Relaxed point defects in MnS (Fm-3m)

Each is one defect in a periodic cell, named by the atoms that it adds and removes. Nearby atoms may have rearranged, and its site needn't be the most stable one. Unless it was free, the lattice is the bulk crystal's, which may come from another functional.

One Mn vacancy (Mn31S32, net moment 3.4 μB), relaxed in r2SCAN+rVV10+U:
63
Lattice="10.3999 -0.0188 0.0188 -0.0188 10.3999 0.0188 0.0188 0.0188 10.3999" pbc="T T T"
Mn 5.2 -0.009 0.009
Mn 2.557 2.557 0.014
S 5.19 2.593 0.015
Mn 7.823 2.558 0.019
S 10.394 2.715 0.025
Mn -0.009 5.2 0.009
S 2.593 5.19 0.015
Mn 5.191 5.191 0.019
S 7.788 5.192 0.023
Mn 2.558 7.823 0.019
S 5.192 7.788 0.023
S 2.715 10.394 0.025
Mn 2.577 0 2.577
S 5.21 -0.004 2.612
Mn 7.842 -0.004 2.576
Mn 0 2.577 2.577
S 2.603 2.603 2.619
Mn 5.2 2.59 2.609
S 7.797 2.6 2.622
S -0.004 5.21 2.612
Mn 2.59 5.2 2.609
S 5.195 5.195 2.617
Mn 7.799 5.195 2.62
Mn -0.004 7.842 2.576
S 2.6 7.797 2.622
Mn 5.195 7.799 2.62
S 7.788 7.788 2.631
S 0.006 0.006 2.734
Mn 0.009 0.009 5.2
S 2.612 0.004 5.21
Mn 5.209 0 5.209
S 7.807 -0.004 5.208
S 0.004 2.612 5.21
Mn 2.601 2.601 5.214
S 5.205 2.598 5.214
Mn 7.81 2.59 5.219
Mn 0 5.209 5.209
S 2.598 5.205 5.214
Mn 5.2 5.2 5.219
S 7.802 5.195 5.224
S -0.004 7.807 5.208
Mn 2.59 7.81 5.219
S 5.195 7.802 5.224
Mn 7.799 7.799 5.224
S 10.394 10.394 7.703
S 5.208 0.004 7.807
Mn 7.842 0 7.842
S 2.612 2.612 7.806
Mn 5.205 2.601 7.818
S 7.8 2.603 7.815
S 0.004 5.208 7.807
Mn 2.601 5.205 7.818
S 5.205 5.205 7.821
Mn 7.81 5.2 7.828
Mn 0 7.842 7.842
S 2.603 7.8 7.815
Mn 5.2 7.81 7.828
S 7.797 7.797 7.819
Mn 10.404 2.557 7.861
Mn 2.557 10.404 7.861
S 7.685 0.006 10.412
S 0.006 7.685 10.412
Mn 7.842 7.842 10.423
